Relaxed structures from a DFT study of the coincidence interface of W(110) with N-terminated TiN(111)

They can include metastable forms and reference structures, such as a clean host or a free molecule. Learned potentials proposed many of the starting structures, and made any amorphous part.

A slab (N52Ti39W55), relaxed in r2SCAN with the first 26 atoms held:
146
Lattice="7.3182 2.5874 0 -1.8296 12.9369 0 0 0 28.6496" pbc="T T F"
Ti 1.454 0.862 21.428
Ti -0.094 3.45 21.428
Ti 2.862 3.45 21.428
Ti 5.817 3.45 21.428
Ti 1.314 6.037 21.428
Ti 4.269 6.037 21.428
Ti -0.235 8.625 21.428
Ti 2.721 8.625 21.428
Ti 5.676 8.625 21.428
Ti 1.173 11.212 21.428
Ti 4.128 11.212 21.428
Ti 2.58 13.799 21.428
Ti 5.536 13.799 21.428
N 0 0 22.65
N 1.407 2.587 22.65
N 4.363 2.587 22.65
N -0.141 5.175 22.65
N 2.815 5.175 22.65
N 5.77 5.175 22.65
N 1.267 7.762 22.65
N 4.222 7.762 22.65
N -0.281 10.35 22.65
N 2.674 10.35 22.65
N 5.629 10.35 22.65
N 1.126 12.937 22.65
N 4.081 12.937 22.65
W 0.947 2.256 7.141
W 3.692 2.254 7.144
W 2.782 4.846 7.146
W 5.522 4.845 7.14
W 0.932 10.012 7.143
W 3.68 10.014 7.146
W 0.027 12.6 7.14
W 2.767 12.598 7.14
W 5.505 12.597 7.141
W 4.604 15.19 7.143
W 0.037 4.844 7.151
W -0.892 7.428 7.153
W 1.857 7.43 7.156
W 4.607 7.431 7.154
W 0.034 0.962 9.281
W 4.613 3.55 9.292
W 1.871 3.552 9.299
W 0.944 6.138 9.306
W 3.695 6.141 9.302
W 6.443 6.143 9.299
W 0.007 8.706 9.309
W 2.757 8.713 9.312
W 5.509 8.72 9.311
W -0.898 11.286 9.295
W 1.841 11.281 9.294
W 4.58 11.287 9.302
W 0.945 13.892 9.284
W 3.683 13.883 9.295
W 1.009 2.289 11.54
W 0.092 4.857 11.548
W 2.846 4.871 11.538
W 5.592 4.877 11.533
W -0.01 12.583 11.51
W 2.702 12.569 11.525
W 5.432 12.563 11.549
W 4.606 15.197 11.544
W 3.728 2.278 11.562
W -0.909 7.402 11.58
W 1.871 7.414 11.574
W 4.646 7.428 11.563
W 0.864 9.977 11.567
W 3.63 9.981 11.577
W 1.267 5.986 13.83
W 4.181 5.975 13.835
W -0.082 8.632 13.811
W 2.8 8.607 13.819
W 5.688 8.589 13.826
W 4.342 11.245 13.809
W 1.405 11.26 13.837
W 1.446 0.822 13.882
W -0.195 3.388 13.851
W 2.771 3.4 13.873
W 5.75 3.407 13.882
W 2.68 13.772 13.897
W 5.724 13.816 13.876
N 7.283 2.64 15.149
N -0.174 5.145 15.14
N 1.32 7.744 15.122
N 4.23 7.732 15.131
N 5.728 10.348 15.11
N -0.142 10.378 15.095
N 2.806 10.365 15.096
N 1.148 12.996 15.126
N 4.184 12.979 15.109
N 1.323 2.599 15.161
N 4.294 2.623 15.162
N 2.749 5.158 15.151
N 5.686 5.172 15.157
Ti -0.066 1.738 16.44
Ti 2.899 1.74 16.434
Ti 1.337 4.316 16.44
Ti 4.29 4.322 16.442
Ti -0.164 6.897 16.421
Ti 2.776 6.896 16.432
Ti 5.713 6.898 16.438
Ti 1.256 9.495 16.404
Ti 4.207 9.489 16.411
Ti -0.308 12.09 16.407
Ti 2.658 12.088 16.396
Ti 5.618 12.087 16.399
Ti 4.039 14.679 16.423
N 1.444 0.865 17.611
N -0.114 3.449 17.625
N 2.84 3.448 17.622
N 5.798 3.45 17.618
N 1.309 6.04 17.617
N 4.256 6.039 17.624
N -0.214 8.63 17.595
N 2.735 8.63 17.601
N 5.682 8.629 17.609
N 1.195 11.22 17.59
N 4.152 11.219 17.591
N 2.582 13.804 17.601
N 5.55 13.806 17.594
Ti -0.265 10.349 18.845
Ti 2.689 10.35 18.846
Ti 5.64 10.349 18.849
Ti 4.095 12.934 18.847
Ti 1.39 2.585 18.867
Ti 4.352 2.583 18.865
Ti -0.155 5.175 18.857
Ti 2.795 5.174 18.86
Ti 5.75 5.173 18.864
Ti 1.27 7.762 18.851
Ti 4.216 7.762 18.854
Ti 1.132 12.932 18.851
Ti 5.486 15.519 18.858
N -0.059 1.718 20.048
N 2.898 1.719 20.044
N -0.19 6.904 20.042
N 2.762 6.902 20.047
N 1.223 9.492 20.032
N 4.176 9.492 20.036
N -0.333 12.071 20.035
N 2.626 12.074 20.031
N 5.584 12.077 20.03
N 4.026 14.657 20.04
N 1.348 4.308 20.051
N 4.303 4.306 20.05
N 5.713 6.898 20.05

A slab (N52Ti39W55), relaxed in r2SCAN with the first 26 atoms held:
146
Lattice="7.3182 2.5874 0 -1.8296 12.9369 0 0 0 28.6496" pbc="T T F"
Ti 1.454 0.862 21.428
Ti -0.094 3.45 21.428
Ti 2.862 3.45 21.428
Ti 5.817 3.45 21.428
Ti 1.314 6.037 21.428
Ti 4.269 6.037 21.428
Ti -0.235 8.625 21.428
Ti 2.721 8.625 21.428
Ti 5.676 8.625 21.428
Ti 1.173 11.212 21.428
Ti 4.128 11.212 21.428
Ti 2.58 13.799 21.428
Ti 5.536 13.799 21.428
N 0 0 22.65
N 1.407 2.587 22.65
N 4.363 2.587 22.65
N -0.141 5.175 22.65
N 2.815 5.175 22.65
N 5.77 5.175 22.65
N 1.267 7.762 22.65
N 4.222 7.762 22.65
N -0.281 10.35 22.65
N 2.674 10.35 22.65
N 5.629 10.35 22.65
N 1.126 12.937 22.65
N 4.081 12.937 22.65
W 0.628 2.962 7.028
W 3.374 2.964 7.021
W 6.12 2.968 7.016
W -0.298 5.545 7.021
W 2.45 5.546 7.026
W 5.198 5.547 7.03
W 1.536 8.131 7.006
W 4.276 8.131 7.012
W 0.623 10.726 7.01
W 3.366 10.723 7.011
W 6.111 10.721 7.007
W -0.282 13.32 7.013
W 2.458 13.319 7.01
W 5.198 13.317 7.008
W -0.296 9.425 9.144
W 4.282 12.019 9.149
W 2.471 1.688 9.178
W 1.541 4.253 9.189
W 4.293 4.261 9.191
W 7.044 4.268 9.187
W 0.611 6.83 9.169
W 3.358 6.831 9.175
W 6.108 6.835 9.182
W 2.443 9.424 9.157
W 5.184 9.421 9.167
W -1.197 12.038 9.163
W 1.543 12.028 9.162
W 3.381 14.63 9.167
W 6.187 2.993 11.441
W -0.361 5.53 11.421
W 2.401 5.545 11.441
W 1.47 8.1 11.398
W 4.208 8.105 11.405
W 0.619 10.713 11.403
W 3.33 10.695 11.428
W 6.055 10.686 11.409
W -0.206 13.346 11.418
W 2.527 13.343 11.388
W 5.237 13.328 11.37
W 0.637 2.981 11.458
W 3.417 2.988 11.454
W 5.175 5.558 11.453
W -0.188 1.726 13.686
W 2.704 1.697 13.684
W 4.253 4.342 13.692
W 1.372 4.363 13.697
W -0.058 6.979 13.721
W 2.884 6.98 13.707
W 5.799 6.968 13.7
W 4.296 9.557 13.741
W -0.512 12.047 13.731
W 2.528 12.085 13.75
W 5.593 12.122 13.748
W 3.807 14.617 13.698
W 1.306 9.551 13.751
N 1.34 2.605 15.029
N 4.264 2.586 15.017
N 7.205 2.573 15.008
N -0.07 5.23 15.05
N 2.843 5.225 15.044
N 5.749 5.21 15.038
N 1.033 12.914 15.016
N 4.052 12.906 15.038
N 1.382 7.794 15.067
N 4.323 7.809 15.058
N -0.237 10.322 15.068
N 2.769 10.337 15.082
N 5.743 10.361 15.078
Ti -0.073 1.741 16.441
Ti 2.879 1.732 16.438
Ti 1.359 4.333 16.447
Ti 4.301 4.332 16.444
Ti 4.01 14.658 16.441
Ti -0.151 6.913 16.463
Ti 2.795 6.916 16.457
Ti 5.736 6.918 16.451
Ti 1.256 9.487 16.471
Ti 4.215 9.495 16.47
Ti -0.336 12.064 16.455
Ti 2.641 12.064 16.467
Ti 5.61 12.068 16.469
N 1.43 0.862 17.609
N 2.85 3.449 17.614
N 5.797 3.448 17.611
N -0.095 3.452 17.619
N 1.33 6.043 17.629
N 4.277 6.042 17.625
N -0.219 8.631 17.634
N 2.743 8.63 17.635
N 5.699 8.63 17.633
N 1.168 11.217 17.624
N 4.135 11.218 17.632
N 2.557 13.801 17.611
N 5.519 13.803 17.616
Ti 1.394 2.586 18.844
Ti 4.347 2.586 18.841
Ti 7.301 2.589 18.842
Ti 2.811 5.175 18.85
Ti 5.761 5.174 18.847
Ti 1.111 12.941 18.844
Ti 4.072 12.942 18.849
Ti -0.139 5.175 18.853
Ti 1.272 7.765 18.857
Ti 4.227 7.762 18.855
Ti -0.285 10.354 18.855
Ti 2.676 10.356 18.859
Ti 5.633 10.355 18.858
N -0.057 1.722 20.043
N 2.896 1.723 20.043
N 1.358 4.309 20.046
N 4.31 4.309 20.044
N 2.769 6.898 20.05
N 5.723 6.897 20.048
N -0.342 12.075 20.045
N 2.616 12.076 20.048
N 4.02 14.662 20.044
N -0.187 6.899 20.051
N 1.215 9.489 20.051
N 4.174 9.488 20.051
N 5.575 12.076 20.05

A slab (N52Ti39W54), relaxed in r2SCAN with the first 26 atoms held:
145
Lattice="7.3182 2.5874 0 -1.8296 12.9369 0 0 0 28.6496" pbc="T T F"
Ti 1.454 0.862 21.428
Ti -0.094 3.45 21.428
Ti 2.862 3.45 21.428
Ti 5.817 3.45 21.428
Ti 1.314 6.037 21.428
Ti 4.269 6.037 21.428
Ti -0.235 8.625 21.428
Ti 2.721 8.625 21.428
Ti 5.676 8.625 21.428
Ti 1.173 11.212 21.428
Ti 4.128 11.212 21.428
Ti 2.58 13.799 21.428
Ti 5.536 13.799 21.428
N 0 0 22.65
N 1.407 2.587 22.65
N 4.363 2.587 22.65
N -0.141 5.175 22.65
N 2.815 5.175 22.65
N 5.77 5.175 22.65
N 1.267 7.762 22.65
N 4.222 7.762 22.65
N -0.281 10.35 22.65
N 2.674 10.35 22.65
N 5.629 10.35 22.65
N 1.126 12.937 22.65
N 4.081 12.937 22.65
W -0.088 2.24 7.201
W 2.66 2.236 7.192
W 5.398 2.245 7.203
W 1.762 4.823 7.198
W 4.495 4.826 7.205
W 0.842 7.412 7.197
W 3.592 7.414 7.206
W 6.328 7.407 7.202
W -0.066 10.002 7.196
W 2.679 10.005 7.197
W 5.415 9.996 7.198
W -1 12.592 7.195
W 1.754 12.593 7.195
W 4.506 12.591 7.196
W 1.74 0.935 9.346
W 0.826 3.513 9.343
W -0.067 6.122 9.336
W 2.673 6.119 9.346
W -0.978 8.717 9.344
W 0.842 11.3 9.344
W 3.593 11.304 9.341
W 5.408 13.884 9.349
W 3.573 3.533 9.374
W 6.306 3.516 9.361
W 5.407 6.109 9.374
W 1.772 8.709 9.35
W 4.513 8.704 9.355
W 2.655 13.88 9.352
W -0.157 2.195 11.594
W 2.593 2.197 11.599
W 5.359 2.211 11.62
W 1.721 4.808 11.571
W 0.91 7.446 11.591
W 6.323 7.432 11.613
W -0.008 10.017 11.586
W 2.741 10.04 11.572
W 5.487 10.043 11.578
W -1.011 12.565 11.615
W 1.768 12.577 11.604
W 4.541 12.598 11.593
W 4.435 4.813 11.652
W 3.614 7.426 11.663
W 1.64 0.88 13.829
W 3.165 3.53 13.811
W 2.666 13.773 13.839
W 5.566 13.767 13.847
W -0.015 3.382 13.943
W 6.024 3.486 13.885
W 1.383 5.962 13.926
W -0.364 8.562 13.868
W 2.609 8.588 13.899
W 5.599 8.56 13.92
W 1.134 11.157 13.856
W 4.044 11.169 13.86
N 1.521 2.625 15.087
N 4.484 2.578 15.123
N -0.159 5.233 15.127
N 2.823 5.172 15.144
N -1.712 12.927 15.139
N 1.191 12.923 15.145
N 5.856 5.181 15.162
N 1.166 7.783 15.169
N 4.153 7.831 15.187
N -0.303 10.325 15.166
N 2.618 10.352 15.185
N 5.541 10.356 15.181
N 4.1 12.918 15.155
Ti 4.356 4.376 16.311
Ti 2.794 6.876 16.33
Ti 5.691 6.881 16.295
Ti 0.008 1.708 16.419
Ti 2.929 1.742 16.421
Ti 1.336 4.312 16.394
Ti 4.149 9.506 16.435
Ti -0.297 12.078 16.444
Ti 4.071 14.661 16.429
Ti -0.203 6.912 16.452
Ti 1.208 9.483 16.457
Ti 2.641 12.077 16.455
Ti 5.586 12.068 16.454
N 1.49 0.863 17.627
N -0.104 3.45 17.602
N 2.878 3.465 17.579
N 5.831 3.455 17.595
N 1.312 6.031 17.594
N 4.269 6.041 17.578
N -0.249 8.618 17.633
N 2.703 8.614 17.615
N 5.658 8.607 17.601
N 1.176 11.21 17.631
N 4.119 11.223 17.646
N 2.594 13.815 17.613
N 5.542 13.807 17.623
Ti 4.39 2.591 18.85
Ti 2.804 5.16 18.847
Ti 5.786 5.17 18.841
Ti 1.426 2.57 18.855
Ti -0.153 5.162 18.854
Ti 1.251 7.752 18.857
Ti 4.207 7.768 18.854
Ti -0.287 10.341 18.861
Ti 2.658 10.359 18.875
Ti 5.613 10.358 18.871
Ti -1.802 12.938 18.855
Ti 1.127 12.94 18.858
Ti 4.08 12.938 18.867
N -0.05 1.732 20.03
N 2.911 1.737 20.036
N 1.355 4.313 20.026
N 4.309 4.318 20.023
N -0.199 6.886 20.041
N 2.761 6.887 20.031
N 5.71 6.893 20.032
N 4.165 9.473 20.046
N 4.033 14.672 20.043
N 1.215 9.477 20.053
N -0.328 12.077 20.053
N 2.626 12.074 20.056
N 5.576 12.071 20.059

A slab (N52Ti39W54), relaxed in r2SCAN with the first 26 atoms held:
145
Lattice="7.3182 2.5874 0 -1.8296 12.9369 0 0 0 28.6496" pbc="T T F"
Ti 1.454 0.862 21.428
Ti -0.094 3.45 21.428
Ti 2.862 3.45 21.428
Ti 5.817 3.45 21.428
Ti 1.314 6.037 21.428
Ti 4.269 6.037 21.428
Ti -0.235 8.625 21.428
Ti 2.721 8.625 21.428
Ti 5.676 8.625 21.428
Ti 1.173 11.212 21.428
Ti 4.128 11.212 21.428
Ti 2.58 13.799 21.428
Ti 5.536 13.799 21.428
N 0 0 22.65
N 1.407 2.587 22.65
N 4.363 2.587 22.65
N -0.141 5.175 22.65
N 2.815 5.175 22.65
N 5.77 5.175 22.65
N 1.267 7.762 22.65
N 4.222 7.762 22.65
N -0.281 10.35 22.65
N 2.674 10.35 22.65
N 5.629 10.35 22.65
N 1.126 12.937 22.65
N 4.081 12.937 22.65
W 0.207 2.273 7.202
W 2.946 2.283 7.189
W 5.71 2.301 7.193
W 2.027 4.839 7.198
W 4.783 4.858 7.18
W 1.126 7.439 7.177
W 3.879 7.442 7.175
W 6.62 7.45 7.173
W 0.204 10.043 7.184
W 2.958 10.04 7.183
W 5.708 10.049 7.173
W -0.721 12.634 7.174
W 2.019 12.646 7.189
W 4.777 12.646 7.188
W 3.857 3.551 9.348
W 5.721 6.149 9.328
W 0.23 6.162 9.332
W 2.975 6.167 9.315
W -0.703 8.754 9.326
W 2.049 8.755 9.325
W 4.801 8.753 9.318
W 1.104 11.325 9.332
W 3.86 11.334 9.331
W 2.915 13.897 9.339
W 5.667 13.915 9.348
W 1.989 0.966 9.361
W 1.119 3.559 9.367
W 6.588 3.555 9.364
W 3.954 7.485 11.544
W 2.814 2.226 11.566
W 5.589 2.235 11.587
W -0.62 4.849 11.597
W 2.11 4.878 11.585
W 4.842 4.865 11.556
W 1.205 7.48 11.555
W 0.226 10.044 11.586
W 3.004 10.043 11.569
W 5.771 10.057 11.556
W -0.802 12.609 11.595
W 1.982 12.597 11.595
W 4.766 12.592 11.596
W 1.657 0.94 13.833
W -0.065 3.451 13.77
W -0.307 8.585 13.842
W 2.605 8.576 13.846
W 1.218 11.2 13.836
W 4.101 11.177 13.839
W 2.76 13.81 13.832
W 5.632 13.81 13.824
W 2.959 3.444 13.902
W 6.009 3.481 13.859
W 1.251 5.99 13.899
W 4.245 6.008 13.879
W 5.564 8.593 13.858
N 1.449 2.649 15.136
N 4.473 2.637 15.106
N -0.221 5.14 15.128
N 5.782 5.234 15.111
N -0.256 10.339 15.133
N 2.657 10.325 15.146
N 4.157 12.928 15.131
N -1.701 12.952 15.108
N 1.219 12.955 15.111
N 2.783 5.222 15.163
N 1.186 7.758 15.163
N 4.134 7.775 15.151
N 5.579 10.33 15.151
Ti -0.011 1.738 16.4
Ti 2.952 1.736 16.401
Ti 1.358 4.32 16.407
Ti 4.327 4.33 16.432
Ti -0.213 6.891 16.439
Ti 2.745 6.915 16.442
Ti 5.714 6.892 16.427
Ti 1.217 9.486 16.439
Ti 4.161 9.481 16.44
Ti -0.293 12.077 16.417
Ti 2.65 12.076 16.426
Ti 5.595 12.069 16.43
Ti 4.061 14.683 16.404
N 1.477 0.873 17.594
N -0.095 3.452 17.606
N 2.866 3.457 17.598
N 5.836 3.462 17.593
N 1.292 6.031 17.615
N 4.253 6.04 17.615
N -0.246 8.62 17.617
N 2.704 8.625 17.626
N 5.656 8.62 17.618
N 1.18 11.216 17.612
N 4.129 11.213 17.617
N 2.603 13.806 17.601
N 5.549 13.803 17.6
Ti 0.01 0.003 18.843
Ti 4.38 2.585 18.848
Ti 1.135 12.938 18.846
Ti 1.417 2.585 18.852
Ti -0.158 5.172 18.863
Ti 2.807 5.175 18.861
Ti 5.768 5.166 18.854
Ti 1.246 7.759 18.858
Ti 4.206 7.756 18.862
Ti 2.661 10.35 18.856
Ti 5.611 10.347 18.862
Ti -0.278 10.35 18.859
Ti 4.086 12.937 18.855
N -0.048 1.725 20.034
N 2.907 1.728 20.032
N 1.35 4.308 20.041
N 4.309 4.309 20.038
N -0.201 6.893 20.049
N 2.754 6.893 20.05
N 5.712 6.893 20.044
N -0.328 12.076 20.036
N 2.627 12.079 20.041
N 5.577 12.076 20.045
N 4.036 14.665 20.036
N 1.21 9.486 20.051
N 4.165 9.483 20.05

A slab (N52Ti39W55), relaxed in r2SCAN with the first 26 atoms held:
146
Lattice="7.3182 2.5874 0 -1.8296 12.9369 0 0 0 28.6496" pbc="T T F"
Ti 1.454 0.862 21.428
Ti -0.094 3.45 21.428
Ti 2.862 3.45 21.428
Ti 5.817 3.45 21.428
Ti 1.314 6.037 21.428
Ti 4.269 6.037 21.428
Ti -0.235 8.625 21.428
Ti 2.721 8.625 21.428
Ti 5.676 8.625 21.428
Ti 1.173 11.212 21.428
Ti 4.128 11.212 21.428
Ti 2.58 13.799 21.428
Ti 5.536 13.799 21.428
N 0 0 22.65
N 1.407 2.587 22.65
N 4.363 2.587 22.65
N -0.141 5.175 22.65
N 2.815 5.175 22.65
N 5.77 5.175 22.65
N 1.267 7.762 22.65
N 4.222 7.762 22.65
N -0.281 10.35 22.65
N 2.674 10.35 22.65
N 5.629 10.35 22.65
N 1.126 12.937 22.65
N 4.081 12.937 22.65
W 3.812 2.248 7.143
W 1.067 2.25 7.141
W 5.645 4.839 7.144
W 1.051 10.003 7.143
W 3.798 10.007 7.145
W 0.149 12.595 7.143
W 2.89 12.592 7.141
W 5.628 12.59 7.141
W 4.726 15.184 7.145
W 0.155 4.837 7.154
W 2.903 4.839 7.15
W -0.773 7.421 7.151
W 1.974 7.423 7.156
W 4.724 7.424 7.157
W 0.156 0.956 9.288
W 1.99 3.548 9.3
W 4.734 3.544 9.299
W 1.06 6.129 9.31
W 3.812 6.133 9.306
W 6.561 6.136 9.301
W 0.126 8.697 9.307
W 2.874 8.703 9.313
W 5.625 8.71 9.314
W -0.774 11.285 9.298
W 1.964 11.276 9.295
W 4.703 11.277 9.299
W 1.067 13.89 9.282
W 3.807 13.882 9.29
W 1.136 2.285 11.534
W 2.962 4.859 11.544
W 5.712 4.87 11.536
W 0.133 12.593 11.526
W 2.839 12.571 11.512
W 5.557 12.56 11.537
W 3.865 2.28 11.552
W 0.202 4.843 11.558
W -0.809 7.392 11.581
W 1.972 7.401 11.579
W 4.751 7.415 11.571
W 0.979 9.971 11.559
W 3.736 9.974 11.573
W 4.748 15.204 11.561
W -0.19 3.384 13.841
W 1.3 5.991 13.829
W 4.203 5.978 13.832
W -0.042 8.644 13.809
W 2.843 8.617 13.816
W 5.726 8.595 13.824
W 4.361 11.254 13.821
W 1.407 0.818 13.881
W 2.765 3.39 13.862
W 5.736 3.402 13.88
W 1.387 11.245 13.861
W 2.617 13.758 13.891
W 5.68 13.788 13.892
N -0.151 5.141 15.135
N 2.767 5.147 15.146
N 4.256 7.736 15.127
N 1.348 7.751 15.117
N -0.156 10.383 15.102
N 2.816 10.37 15.094
N 5.75 10.356 15.102
N 1.112 12.993 15.14
N 4.141 12.988 15.118
N 1.322 2.588 15.16
N 4.284 2.607 15.164
N 7.262 2.629 15.159
N 5.695 5.162 15.155
Ti -0.069 1.734 16.442
Ti 2.893 1.737 16.439
Ti 1.344 4.311 16.44
Ti 4.291 4.317 16.442
Ti -0.159 6.897 16.416
Ti 2.786 6.895 16.426
Ti 5.724 6.895 16.436
Ti 1.256 9.497 16.402
Ti 4.211 9.491 16.407
Ti -0.316 12.09 16.418
Ti 2.653 12.087 16.402
Ti 5.616 12.086 16.398
Ti 4.03 14.676 16.431
N 1.439 0.862 17.616
N -0.11 3.449 17.625
N 2.841 3.447 17.624
N 5.796 3.447 17.621
N 1.315 6.04 17.613
N 4.261 6.038 17.621
N -0.211 8.63 17.593
N 2.739 8.628 17.598
N 5.687 8.628 17.605
N 1.192 11.218 17.593
N 4.152 11.219 17.591
N 2.575 13.801 17.607
N 5.544 13.804 17.598
Ti -0.266 10.347 18.847
Ti 2.691 10.349 18.846
Ti 5.643 10.348 18.847
Ti 4.091 12.932 18.849
Ti 1.388 2.584 18.866
Ti 4.348 2.583 18.867
Ti -0.15 5.174 18.855
Ti 2.798 5.173 18.858
Ti 5.75 5.173 18.862
Ti 1.274 7.761 18.85
Ti 4.222 7.761 18.853
Ti 1.127 12.93 18.854
Ti 5.481 15.518 18.862
N -0.06 1.718 20.05
N 2.897 1.718 20.047
N -0.187 6.904 20.039
N 2.764 6.902 20.044
N 5.715 6.899 20.049
N 1.223 9.49 20.031
N 4.178 9.491 20.034
N -0.335 12.07 20.038
N 2.625 12.072 20.033
N 5.584 12.075 20.031
N 4.024 14.656 20.043
N 1.349 4.309 20.051
N 4.303 4.306 20.051

A slab (N52Ti39W55), relaxed in r2SCAN with the first 26 atoms held:
146
Lattice="7.3182 2.5874 0 -1.8296 12.9369 0 0 0 28.6496" pbc="T T F"
Ti 1.454 0.862 21.428
Ti -0.094 3.45 21.428
Ti 2.862 3.45 21.428
Ti 5.817 3.45 21.428
Ti 1.314 6.037 21.428
Ti 4.269 6.037 21.428
Ti -0.235 8.625 21.428
Ti 2.721 8.625 21.428
Ti 5.676 8.625 21.428
Ti 1.173 11.212 21.428
Ti 4.128 11.212 21.428
Ti 2.58 13.799 21.428
Ti 5.536 13.799 21.428
N 0 0 22.65
N 1.407 2.587 22.65
N 4.363 2.587 22.65
N -0.141 5.175 22.65
N 2.815 5.175 22.65
N 5.77 5.175 22.65
N 1.267 7.762 22.65
N 4.222 7.762 22.65
N -0.281 10.35 22.65
N 2.674 10.35 22.65
N 5.629 10.35 22.65
N 1.126 12.937 22.65
N 4.081 12.937 22.65
W 0.725 2.954 7.031
W 3.472 2.956 7.026
W 6.217 2.959 7.02
W -0.2 5.537 7.019
W 2.547 5.538 7.026
W 5.295 5.54 7.03
W -1.109 8.128 7.011
W 1.636 8.125 7.008
W 4.377 8.124 7.011
W 0.722 10.721 7.011
W 3.464 10.718 7.013
W -0.183 13.312 7.016
W 2.559 13.313 7.013
W 5.298 13.312 7.011
W -0.196 9.422 9.147
W -0.178 1.672 9.191
W 2.57 1.678 9.185
W 1.637 4.244 9.188
W 4.389 4.251 9.193
W 0.709 6.825 9.17
W 3.456 6.824 9.173
W 6.204 6.827 9.181
W 2.544 9.418 9.151
W 5.284 9.417 9.165
W -1.097 12.036 9.166
W 1.643 12.027 9.165
W 4.383 12.017 9.158
W 3.482 14.622 9.174
W -0.266 5.518 11.414
W 2.49 5.533 11.433
W 5.259 5.547 11.45
W 1.573 8.093 11.401
W 4.309 8.097 11.402
W 0.739 10.72 11.384
W 3.442 10.696 11.422
W 6.162 10.684 11.421
W -0.11 13.34 11.431
W 2.634 13.34 11.404
W 5.353 13.331 11.375
W 0.719 2.972 11.458
W 3.5 2.98 11.459
W 6.276 2.986 11.45
W -0.151 1.737 13.691
W 2.732 1.707 13.685
W 4.29 4.349 13.696
W 1.405 4.368 13.7
W -0.058 6.972 13.731
W 2.896 6.977 13.713
W 5.823 6.971 13.704
W 4.286 9.551 13.749
W -0.539 12.031 13.718
W 2.485 12.063 13.745
W 3.811 14.619 13.69
W 1.279 9.542 13.751
W 5.544 12.104 13.751
N 1.362 2.611 15.035
N 4.278 2.592 15.024
N 7.21 2.575 15.012
N 2.865 5.226 15.048
N 5.773 5.215 15.043
N 1.019 12.915 15.011
N 4.02 12.906 15.027
N -0.052 5.224 15.055
N 1.385 7.783 15.072
N 4.333 7.8 15.063
N -0.268 10.316 15.056
N 2.751 10.326 15.079
N 5.739 10.347 15.083
Ti -0.067 1.741 16.444
Ti 2.881 1.735 16.441
Ti 4.308 4.331 16.447
Ti -0.344 12.065 16.449
Ti 4.007 14.661 16.44
Ti 1.367 4.331 16.45
Ti -0.147 6.909 16.468
Ti 2.801 6.913 16.46
Ti 5.744 6.915 16.455
Ti 1.253 9.482 16.471
Ti 4.215 9.49 16.472
Ti 2.633 12.062 16.464
Ti 5.606 12.064 16.469
N 1.432 0.859 17.61
N 2.856 3.449 17.617
N 5.802 3.447 17.613
N -0.09 3.452 17.623
N 1.335 6.041 17.632
N 4.282 6.041 17.628
N -0.221 8.629 17.634
N 2.742 8.629 17.636
N 5.7 8.629 17.635
N 1.163 11.215 17.62
N 4.131 11.216 17.629
N 2.556 13.798 17.61
N 5.516 13.801 17.613
Ti 1.397 2.585 18.846
Ti 4.349 2.584 18.843
Ti 7.302 2.587 18.842
Ti 5.764 5.173 18.849
Ti 1.11 12.939 18.844
Ti 4.07 12.941 18.847
Ti -0.136 5.173 18.855
Ti 2.815 5.173 18.852
Ti 1.272 7.765 18.858
Ti 4.228 7.762 18.857
Ti -0.287 10.353 18.853
Ti 2.674 10.354 18.858
Ti 5.633 10.354 18.859
N -0.054 1.721 20.044
N 2.898 1.722 20.043
N 1.36 4.309 20.048
N 4.312 4.308 20.045
N 5.725 6.897 20.049
N -0.342 12.074 20.045
N 2.615 12.075 20.047
N 5.574 12.075 20.05
N 4.022 14.66 20.044
N -0.187 6.899 20.051
N 2.77 6.898 20.05
N 1.214 9.488 20.051
N 4.173 9.488 20.051
